Relaxed structures from a DFT study of a Ge vacancy near the interface of pseudomorphic Si0.5Ge0.5 on Si(001)

They can include metastable forms and reference structures, such as a clean host or a free molecule. Learned potentials proposed many of the starting structures, and made any amorphous part.

A periodic cell (Ge59Si180, charge -4), relaxed in r2SCAN:
239
Lattice="12.174 0 0 0 12.174 0 0 0 33.1968" pbc="T T T"
Ge 7.916 0.568 0.715
Si 11.595 1.79 0.697
Si 6.679 4.238 0.693
Ge 10.352 5.443 0.69
Ge 1.843 6.639 0.747
Si 5.473 7.937 0.716
Ge 9.126 9.133 0.727
Ge 0.635 10.279 0.73
Si 3.049 2.993 0.754
Si 4.272 11.541 0.756
Si 3.654 1.178 2.14
Ge 7.255 2.423 2.135
Ge 11.002 3.598 2.127
Si 2.425 4.78 2.147
Ge 6.084 6.077 2.083
Si 4.894 9.726 2.132
Ge 0.03 12.165 2.139
Ge 9.795 7.284 2.161
Si 1.234 8.46 2.161
Si 8.489 10.931 2.153
Si 1.87 0.576 3.547
Si 5.449 1.758 3.545
Ge 4.247 5.433 3.54
Si 6.692 10.326 3.537
Ge 10.326 11.52 3.54
Ge 9.135 3.003 3.553
Si 0.634 4.218 3.552
Ge 7.913 6.685 3.562
Si 11.645 7.835 3.56
Ge 3.062 9.098 3.557
Si 0.029 6.013 4.934
Si 7.297 8.522 4.92
Ge 11.002 9.661 4.941
Si 2.469 10.961 4.94
Si 6.086 12.138 4.922
Ge 9.736 1.175 5.026
Ge 1.228 2.387 4.978
Ge 4.888 3.577 4.992
Ge 8.515 4.827 5.008
Si 3.647 7.244 4.957
Ge 5.49 7.858 6.319
Si 4.276 11.56 6.302
Si 7.853 0.578 6.352
Si 11.587 1.769 6.421
Si 3.046 3.018 6.395
Si 6.724 4.159 6.416
Ge 10.412 5.409 6.409
Ge 1.842 6.577 6.382
Ge 9.127 9.048 6.354
Ge 0.65 10.378 6.378
Ge 4.863 9.737 7.72
Ge 8.559 10.956 7.743
Ge 3.663 1.181 7.762
Si 7.326 2.354 7.795
Si 11.01 3.555 7.81
Si 2.435 4.747 7.842
Ge 6.096 6.005 7.787
Si 9.73 7.23 7.785
Ge 1.205 8.466 7.772
Si 0.015 12.168 7.837
Si 1.838 0.609 9.199
Si 5.493 1.833 9.157
Ge 9.216 2.862 9.22
Si 4.248 5.405 9.174
Si 7.945 6.63 9.161
Ge 11.533 7.829 9.219
Ge 3.045 9.117 9.193
Ge 6.709 10.336 9.169
Si 10.364 11.521 9.179
Ge 0.629 4.051 9.323
Ge 8.561 4.791 10.546
Si 10.947 9.717 10.547
Si 2.392 10.964 10.526
Ge 6.111 0.039 10.588
Si 4.839 3.611 10.55
Si 0.044 5.991 10.595
Ge 3.661 7.236 10.592
Ge 7.336 8.458 10.578
Ge 9.993 1.073 10.805
Si 1.155 2.163 10.843
Ge 0.484 10.673 11.923
Ge 4.192 11.626 11.945
Si 7.965 0.574 11.981
Si 3.038 3.049 11.953
Ge 6.682 4.184 11.961
Ge 10.441 5.279 12.002
Si 1.791 6.709 11.978
Si 5.493 7.878 11.968
Si 9.162 9.128 11.957
Si 11.901 0.892 12.683
Ge 9.734 7.238 13.339
Ge 1.159 8.659 13.27
Ge 4.879 9.743 13.319
Si 3.644 1.292 13.372
Si 7.372 2.385 13.374
Ge 11.081 3.296 13.4
Si 2.41 4.88 13.354
Ge 6.065 6.062 13.398
Si 8.582 10.955 13.351
Ge 1.617 0.73 14.493
Si 10.467 11.78 14.496
Si 0.611 4.289 14.748
Ge 3.022 9.133 14.748
Ge 6.736 10.386 14.742
Ge 5.5 1.842 14.758
Si 9.132 3.074 14.769
Si 4.201 5.472 14.77
Si 7.916 6.667 14.769
Ge 11.537 8.012 14.761
Si 10.947 9.949 16.017
Ge 2.356 11.078 16.046
Ge 9.708 1.206 16.121
Si 8.519 4.874 16.141
Ge 0.007 6.12 16.143
Si 3.638 7.293 16.149
Si 6.082 0.014 16.171
Ge 1.247 2.484 16.154
Si 4.866 3.687 16.153
Ge 7.319 8.51 16.157
Si 7.885 0.615 17.544
Si 11.553 1.858 17.517
Si 6.692 4.292 17.509
Si 10.326 5.497 17.52
Si 1.841 6.726 17.546
Si 5.447 7.919 17.523
Si 9.188 9.222 17.465
Si 0.563 10.406 17.479
Si 4.228 11.611 17.482
Si 3.079 3.077 17.55
Si 9.754 7.364 18.841
Si 12.161 0.036 18.879
Si 3.662 1.239 18.894
Si 7.292 2.46 18.881
Si 10.945 3.674 18.885
Si 2.445 4.896 18.903
Si 6.08 6.108 18.888
Si 1.2 8.574 18.855
Si 4.835 9.771 18.851
Si 8.512 10.972 18.89
Si 1.821 0.63 20.243
Si 9.121 3.066 20.248
Si 0.604 4.28 20.247
Si 7.923 6.741 20.22
Si 11.567 7.937 20.233
Si 3.025 9.163 20.234
Si 6.674 10.359 20.231
Si 10.341 11.59 20.249
Si 5.481 1.846 20.259
Si 4.264 5.501 20.267
Si 6.087 0.011 21.61
Si 9.731 1.237 21.615
Si 1.213 2.452 21.611
Si 4.867 3.669 21.624
Si 8.521 4.904 21.596
Si 12.172 6.109 21.605
Si 3.643 7.335 21.608
Si 7.291 8.541 21.605
Si 10.951 9.757 21.606
Si 2.429 10.979 21.612
Si 7.911 0.616 22.979
Si 11.562 1.839 22.977
Si 3.039 3.056 22.98
Si 6.7 4.282 22.973
Si 10.347 5.495 22.97
Si 1.823 6.712 22.974
Si 5.472 7.927 22.976
Si 9.124 9.144 22.97
Si 0.604 10.36 22.975
Si 4.26 11.578 22.975
Si 12.17 0.01 24.341
Si 3.651 1.227 24.341
Si 7.305 2.447 24.336
Si 10.954 3.665 24.339
Si 2.431 4.882 24.34
Si 6.082 6.098 24.341
Si 9.734 7.315 24.338
Si 1.212 8.532 24.341
Si 4.868 9.75 24.341
Si 8.521 10.963 24.343
Si 1.826 0.614 25.706
Si 5.481 1.831 25.703
Si 9.132 3.045 25.706
Si 0.607 4.269 25.707
Si 4.259 5.479 25.706
Si 7.912 6.697 25.707
Si 11.562 7.918 25.707
Si 3.043 9.133 25.704
Si 6.696 10.348 25.708
Si 10.348 11.567 25.71
Si 6.087 0 27.069
Si 9.74 1.217 27.074
Si 1.218 2.439 27.07
Si 4.87 3.65 27.072
Si 8.52 4.866 27.073
Si 12.171 6.09 27.074
Si 3.649 7.303 27.068
Si 7.304 8.519 27.074
Si 10.955 9.74 27.077
Si 2.436 10.958 27.068
Si 7.913 0.6 28.436
Si 11.571 1.82 28.436
Si 3.047 3.037 28.437
Si 6.697 4.247 28.441
Si 10.348 5.469 28.438
Si 1.828 6.693 28.439
Si 5.477 7.898 28.433
Si 9.13 9.123 28.442
Si 0.615 10.345 28.435
Si 4.263 11.558 28.434
Si 3.652 1.206 29.802
Si 7.301 2.415 29.81
Si 10.961 3.64 29.805
Si 2.442 4.863 29.803
Si 6.082 6.07 29.803
Si 9.734 7.29 29.805
Si 1.223 8.521 29.803
Si 4.871 9.724 29.793
Si 8.522 10.949 29.807
Si 0.014 12.168 29.804
Si 1.841 0.587 31.183
Si 5.471 1.806 31.178
Si 9.135 3.019 31.167
Si 0.623 4.236 31.167
Si 4.265 5.46 31.183
Si 7.904 6.677 31.17
Si 11.569 7.899 31.158
Si 3.056 9.115 31.171
Si 6.69 10.33 31.164
Si 10.361 11.554 31.161
Si 9.771 1.2 32.532
Si 1.24 2.415 32.547
Si 8.49 4.833 32.52
Si 0.014 6.068 32.504
Si 3.675 7.295 32.541
Si 7.284 8.502 32.529
Si 10.963 9.723 32.514
Si 2.477 10.936 32.548
Si 6.059 12.139 32.534
Si 4.851 3.623 32.553

A periodic cell (Ge59Si180, charge -4), relaxed in r2SCAN:
239
Lattice="12.174 0 0 0 12.174 0 0 0 33.1968" pbc="T T T"
Ge 7.921 0.6 0.712
Si 11.601 1.823 0.695
Si 6.686 4.274 0.696
Ge 10.355 5.474 0.689
Ge 1.846 6.675 0.744
Si 5.478 7.972 0.714
Ge 9.129 9.166 0.723
Ge 0.64 10.314 0.723
Si 3.058 3.029 0.753
Si 4.28 11.579 0.75
Ge 0.044 0.029 2.136
Si 3.673 1.218 2.139
Ge 7.268 2.461 2.133
Ge 11.015 3.634 2.126
Si 2.437 4.823 2.143
Ge 6.097 6.121 2.086
Si 4.912 9.773 2.125
Ge 9.804 7.323 2.157
Si 1.249 8.505 2.156
Si 8.5 10.967 2.151
Si 1.885 0.625 3.54
Si 5.468 1.803 3.548
Si 0.648 4.266 3.548
Ge 4.255 5.484 3.537
Si 11.657 7.886 3.548
Ge 3.082 9.156 3.545
Si 6.705 10.374 3.541
Ge 10.338 11.565 3.534
Ge 9.145 3.051 3.55
Ge 7.923 6.746 3.567
Si 6.114 0.013 4.932
Si 0.053 6.073 4.92
Si 3.686 7.315 4.945
Si 7.317 8.587 4.939
Ge 11.016 9.71 4.935
Si 2.492 11.018 4.933
Ge 9.752 1.222 5.02
Ge 1.249 2.438 4.973
Ge 4.897 3.628 4.984
Ge 8.527 4.884 4.998
Ge 1.878 6.667 6.347
Ge 5.52 7.909 6.343
Si 4.299 11.61 6.301
Si 7.885 0.635 6.369
Si 11.601 1.834 6.408
Si 3.065 3.066 6.398
Si 6.727 4.229 6.401
Ge 10.425 5.489 6.384
Ge 9.15 9.125 6.373
Ge 0.67 10.43 6.358
Ge 4.888 9.799 7.733
Si 0.038 0.05 7.809
Ge 3.694 1.224 7.773
Si 7.321 2.432 7.772
Si 11.026 3.641 7.77
Si 2.494 4.855 7.788
Ge 6.15 6.056 7.819
Si 9.745 7.298 7.785
Ge 1.23 8.536 7.764
Ge 8.603 11.035 7.792
Si 1.849 0.63 9.177
Si 5.527 1.877 9.173
Ge 9.184 3.042 9.16
Ge 0.662 4.252 9.206
Si 4.291 5.447 9.185
Si 8.005 6.677 9.209
Ge 11.546 7.918 9.198
Ge 3.066 9.163 9.202
Ge 6.736 10.392 9.189
Si 10.436 11.624 9.228
Ge 6.171 0.095 10.62
Si 1.292 2.4 10.602
Si 4.901 3.649 10.573
Si 0.015 6.097 10.592
Ge 3.677 7.268 10.602
Ge 7.338 8.505 10.589
Si 10.94 9.771 10.569
Si 2.432 11.01 10.557
Ge 9.888 1.287 10.697
Ge 8.68 4.889 10.665
Si 8.017 0.674 12.05
Si 3.083 3.072 11.952
Ge 6.747 4.229 11.988
Si 1.824 6.617 11.957
Si 5.504 7.878 11.982
Si 9.145 9.19 11.973
Ge 0.606 10.375 11.953
Ge 4.252 11.628 11.968
Ge 11.726 2.065 12.223
Ge 10.599 5.338 12.211
Si 2.121 4.733 13.329
Ge 9.679 7.311 13.336
Ge 1.18 8.457 13.335
Ge 4.885 9.725 13.341
Si 0.033 0.02 13.371
Si 3.701 1.292 13.362
Si 7.556 2.506 13.44
Ge 5.968 6.039 13.425
Si 8.592 10.995 13.366
Si 11.898 3.97 14.091
Si 4.015 5.377 14.723
Ge 1.857 0.642 14.762
Ge 5.588 1.875 14.753
Si 9.462 3.198 14.782
Si 7.869 6.638 14.773
Ge 11.496 7.921 14.82
Ge 3.037 9.06 14.772
Ge 6.742 10.383 14.759
Si 10.395 11.589 14.754
Ge 1.015 2.594 15.965
Ge 12.061 5.84 15.955
Si 4.792 3.663 16.136
Si 3.583 7.196 16.149
Si 6.078 0.012 16.175
Ge 9.724 1.248 16.151
Si 8.496 4.844 16.159
Ge 7.286 8.475 16.168
Si 10.928 9.791 16.169
Ge 2.431 10.941 16.179
Si 2.932 3.038 17.436
Si 1.711 6.6 17.435
Si 7.88 0.604 17.536
Si 6.635 4.263 17.488
Si 10.291 5.473 17.535
Si 5.401 7.863 17.518
Si 9.129 9.136 17.545
Si 4.269 11.564 17.546
Si 11.568 1.807 17.551
Si 0.563 10.342 17.552
Si 3.591 1.235 18.846
Si 1.165 8.456 18.834
Si 7.255 2.441 18.872
Si 10.912 3.637 18.885
Si 2.389 4.845 18.853
Si 6.054 6.069 18.889
Si 9.72 7.298 18.899
Si 4.837 9.709 18.881
Si 8.491 10.952 18.9
Si 12.148 12.166 18.916
Si 5.425 1.827 20.226
Si 9.088 3.037 20.247
Si 0.573 4.245 20.24
Si 4.215 5.461 20.232
Si 7.883 6.693 20.25
Si 2.991 9.097 20.217
Si 1.806 0.598 20.255
Si 11.543 7.896 20.257
Si 6.663 10.323 20.251
Si 10.318 11.557 20.267
Si 9.701 1.213 21.617
Si 1.189 2.427 21.613
Si 4.834 3.646 21.607
Si 8.493 4.864 21.612
Si 12.154 6.07 21.616
Si 3.621 7.29 21.601
Si 7.277 8.509 21.623
Si 10.933 9.726 21.62
Si 2.407 10.931 21.599
Si 6.047 12.168 21.593
Si 7.876 0.596 22.971
Si 11.536 1.821 22.976
Si 3.015 3.036 22.976
Si 6.665 4.255 22.971
Si 10.325 5.468 22.977
Si 1.804 6.687 22.978
Si 5.447 7.901 22.974
Si 9.108 9.116 22.982
Si 0.586 10.342 22.978
Si 4.233 11.548 22.965
Si 3.63 1.206 24.332
Si 7.28 2.427 24.335
Si 10.937 3.646 24.345
Si 2.417 4.863 24.343
Si 6.065 6.079 24.341
Si 9.722 7.294 24.347
Si 1.199 8.516 24.342
Si 4.85 9.731 24.337
Si 8.5 10.949 24.34
Si 12.153 12.17 24.341
Si 1.808 0.607 25.704
Si 5.458 1.816 25.701
Si 9.11 3.034 25.704
Si 0.592 4.26 25.709
Si 4.244 5.47 25.709
Si 7.896 6.685 25.709
Si 11.55 7.909 25.71
Si 3.027 9.127 25.705
Si 6.678 10.337 25.705
Si 10.329 11.56 25.706
Si 9.729 1.213 27.072
Si 1.209 2.436 27.072
Si 4.86 3.643 27.07
Si 8.51 4.86 27.073
Si 12.164 6.086 27.076
Si 3.64 7.301 27.069
Si 7.294 8.514 27.071
Si 10.945 9.738 27.075
Si 2.425 10.957 27.067
Si 6.075 12.167 27.067
Si 7.902 0.603 28.433
Si 11.56 1.825 28.435
Si 3.038 3.043 28.438
Si 6.687 4.25 28.439
Si 10.339 5.472 28.437
Si 1.82 6.699 28.44
Si 5.468 7.904 28.432
Si 9.12 9.128 28.439
Si 0.605 10.352 28.434
Si 4.252 11.564 28.434
Si 0.011 0.006 29.803
Si 3.651 1.218 29.802
Si 7.299 2.425 29.807
Si 10.959 3.65 29.805
Si 2.44 4.875 29.804
Si 6.08 6.079 29.801
Si 9.732 7.3 29.802
Si 1.22 8.533 29.802
Si 4.868 9.734 29.791
Si 8.519 10.959 29.804
Si 1.839 0.608 31.181
Si 5.47 1.828 31.177
Si 9.133 3.036 31.166
Si 0.622 4.255 31.167
Si 4.263 5.481 31.182
Si 7.902 6.696 31.167
Si 11.565 7.918 31.155
Si 3.054 9.135 31.17
Si 6.687 10.35 31.161
Si 10.358 11.573 31.157
Si 9.777 1.223 32.531
Si 1.247 2.44 32.547
Si 8.495 4.856 32.517
Si 0.017 6.093 32.502
Si 3.68 7.321 32.54
Si 7.287 8.526 32.525
Si 10.967 9.748 32.509
Si 2.484 10.963 32.544
Si 6.065 12.166 32.529
Si 4.858 3.65 32.553

A periodic cell (Ge59Si180, charge -3, net moment 1 μB), relaxed in r2SCAN:
239
Lattice="12.174 0 0 0 12.174 0 0 0 33.1968" pbc="T T T"
Ge 7.92 0.6 0.713
Si 11.6 1.823 0.696
Si 6.686 4.274 0.696
Ge 10.355 5.475 0.69
Ge 1.846 6.675 0.742
Si 5.478 7.971 0.714
Ge 9.129 9.166 0.723
Ge 0.641 10.314 0.725
Si 4.279 11.578 0.75
Si 3.058 3.029 0.754
Ge 0.043 0.029 2.136
Si 3.674 1.218 2.139
Ge 7.269 2.461 2.133
Ge 11.015 3.634 2.126
Si 2.437 4.824 2.142
Ge 6.097 6.121 2.086
Si 4.912 9.772 2.125
Ge 9.804 7.323 2.157
Si 1.25 8.504 2.156
Si 8.5 10.968 2.15
Si 1.884 0.624 3.54
Si 5.469 1.803 3.549
Ge 9.146 3.051 3.55
Si 0.648 4.266 3.549
Ge 4.256 5.484 3.537
Si 11.656 7.886 3.547
Ge 3.083 9.154 3.545
Si 6.704 10.375 3.54
Ge 10.338 11.564 3.535
Ge 7.923 6.745 3.566
Si 6.114 0.013 4.933
Si 0.053 6.074 4.92
Si 3.688 7.314 4.947
Si 7.317 8.587 4.938
Ge 11.016 9.71 4.936
Si 2.492 11.017 4.932
Ge 9.752 1.223 5.02
Ge 1.251 2.438 4.973
Ge 4.897 3.629 4.984
Ge 8.528 4.884 4.998
Ge 1.878 6.667 6.348
Ge 5.522 7.909 6.345
Si 4.298 11.61 6.301
Si 7.885 0.635 6.371
Si 11.601 1.833 6.407
Si 3.067 3.066 6.398
Si 6.727 4.23 6.4
Ge 10.425 5.488 6.383
Ge 9.149 9.125 6.372
Ge 0.67 10.429 6.358
Ge 4.888 9.799 7.733
Si 0.038 0.05 7.808
Ge 3.695 1.224 7.774
Si 7.321 2.433 7.773
Si 11.027 3.64 7.769
Si 2.495 4.855 7.788
Ge 6.152 6.055 7.821
Si 9.745 7.298 7.784
Ge 1.231 8.537 7.764
Ge 8.603 11.034 7.792
Si 1.849 0.629 9.177
Si 5.527 1.877 9.174
Ge 9.185 3.042 9.16
Ge 0.663 4.251 9.206
Si 4.291 5.447 9.185
Si 8.008 6.676 9.211
Ge 11.546 7.919 9.197
Ge 3.067 9.163 9.202
Ge 6.736 10.392 9.188
Si 10.437 11.624 9.226
Ge 6.172 0.095 10.62
Si 1.293 2.4 10.602
Si 4.9 3.65 10.574
Si 0.017 6.098 10.589
Ge 3.678 7.268 10.601
Ge 7.339 8.505 10.588
Si 10.941 9.772 10.569
Si 2.433 11.01 10.557
Ge 9.888 1.287 10.696
Ge 8.682 4.887 10.667
Si 8.017 0.673 12.05
Si 3.082 3.071 11.953
Ge 6.747 4.228 11.988
Si 1.824 6.619 11.956
Si 5.505 7.878 11.981
Si 9.145 9.191 11.973
Ge 0.606 10.375 11.953
Ge 4.252 11.627 11.968
Ge 11.726 2.064 12.223
Ge 10.601 5.343 12.21
Si 2.117 4.734 13.329
Ge 9.678 7.313 13.337
Ge 1.179 8.458 13.335
Ge 4.886 9.725 13.341
Si 0.034 0.02 13.371
Si 3.703 1.292 13.363
Si 7.557 2.507 13.439
Ge 5.967 6.039 13.424
Si 8.592 10.995 13.367
Si 11.895 3.97 14.085
Si 4.013 5.376 14.724
Ge 1.858 0.641 14.762
Ge 5.589 1.876 14.754
Si 9.465 3.196 14.783
Si 7.867 6.639 14.772
Ge 11.496 7.921 14.821
Ge 3.036 9.06 14.771
Ge 6.742 10.383 14.759
Si 10.395 11.588 14.755
Ge 1.012 2.592 15.963
Ge 12.062 5.84 15.953
Si 4.792 3.663 16.136
Si 3.582 7.197 16.149
Si 6.078 0.012 16.175
Ge 9.724 1.246 16.152
Si 8.497 4.844 16.157
Ge 7.285 8.475 16.168
Si 10.928 9.791 16.169
Ge 2.432 10.94 16.179
Si 2.929 3.04 17.434
Si 1.71 6.6 17.436
Si 7.88 0.604 17.537
Si 6.636 4.263 17.487
Si 10.292 5.474 17.535
Si 5.401 7.864 17.518
Si 9.129 9.136 17.546
Si 4.269 11.563 17.547
Si 11.568 1.807 17.552
Si 0.563 10.342 17.552
Si 3.589 1.236 18.844
Si 1.164 8.456 18.835
Si 7.254 2.442 18.872
Si 10.912 3.638 18.886
Si 2.389 4.845 18.854
Si 6.055 6.069 18.888
Si 9.72 7.298 18.899
Si 4.837 9.709 18.883
Si 8.491 10.952 18.9
Si 12.148 12.165 18.917
Si 5.423 1.829 20.225
Si 9.088 3.037 20.247
Si 0.573 4.246 20.24
Si 4.215 5.46 20.232
Si 7.883 6.693 20.249
Si 2.99 9.097 20.217
Si 1.806 0.598 20.256
Si 11.543 7.896 20.258
Si 6.663 10.323 20.251
Si 10.317 11.556 20.266
Si 9.701 1.213 21.617
Si 1.19 2.427 21.612
Si 4.834 3.646 21.608
Si 8.493 4.864 21.612
Si 12.154 6.07 21.616
Si 3.621 7.29 21.6
Si 7.278 8.509 21.623
Si 10.933 9.726 21.62
Si 2.407 10.931 21.599
Si 6.046 12.169 21.592
Si 7.875 0.597 22.97
Si 11.536 1.82 22.976
Si 3.015 3.036 22.977
Si 6.666 4.255 22.972
Si 10.324 5.468 22.977
Si 1.804 6.687 22.978
Si 5.447 7.901 22.974
Si 9.108 9.116 22.983
Si 0.586 10.341 22.978
Si 4.232 11.548 22.965
Si 3.63 1.206 24.332
Si 7.281 2.427 24.336
Si 10.937 3.646 24.344
Si 2.417 4.863 24.344
Si 6.065 6.079 24.341
Si 9.722 7.293 24.347
Si 1.199 8.516 24.342
Si 4.85 9.73 24.337
Si 8.499 10.949 24.339
Si 12.153 12.17 24.341
Si 1.808 0.607 25.704
Si 5.458 1.816 25.701
Si 9.111 3.034 25.704
Si 0.592 4.26 25.709
Si 4.244 5.47 25.709
Si 7.896 6.685 25.708
Si 11.55 7.909 25.71
Si 3.027 9.127 25.705
Si 6.678 10.337 25.705
Si 10.328 11.56 25.705
Si 9.729 1.213 27.073
Si 1.209 2.436 27.071
Si 4.861 3.643 27.07
Si 8.51 4.86 27.073
Si 12.164 6.086 27.077
Si 3.64 7.301 27.069
Si 7.294 8.514 27.072
Si 10.945 9.738 27.074
Si 2.425 10.957 27.067
Si 6.076 12.167 27.067
Si 7.901 0.603 28.434
Si 11.561 1.825 28.436
Si 3.038 3.043 28.438
Si 6.688 4.25 28.439
Si 10.339 5.473 28.438
Si 1.82 6.698 28.44
Si 5.468 7.904 28.432
Si 9.12 9.128 28.439
Si 0.604 10.352 28.433
Si 4.252 11.564 28.433
Si 0.011 0.005 29.803
Si 3.651 1.218 29.802
Si 7.299 2.425 29.808
Si 10.96 3.65 29.805
Si 2.44 4.874 29.804
Si 6.08 6.079 29.801
Si 9.731 7.301 29.802
Si 1.22 8.532 29.802
Si 4.868 9.734 29.791
Si 8.519 10.959 29.805
Si 1.839 0.607 31.18
Si 5.469 1.828 31.177
Si 9.133 3.036 31.166
Si 0.622 4.255 31.167
Si 4.263 5.481 31.181
Si 7.902 6.695 31.167
Si 11.565 7.918 31.155
Si 3.053 9.135 31.169
Si 6.687 10.349 31.161
Si 10.359 11.572 31.158
Si 9.776 1.223 32.532
Si 1.247 2.439 32.547
Si 8.496 4.857 32.518
Si 0.017 6.093 32.503
Si 3.68 7.322 32.539
Si 7.288 8.525 32.526
Si 10.967 9.748 32.512
Si 2.483 10.962 32.544
Si 6.066 12.166 32.529
Si 4.858 3.652 32.554
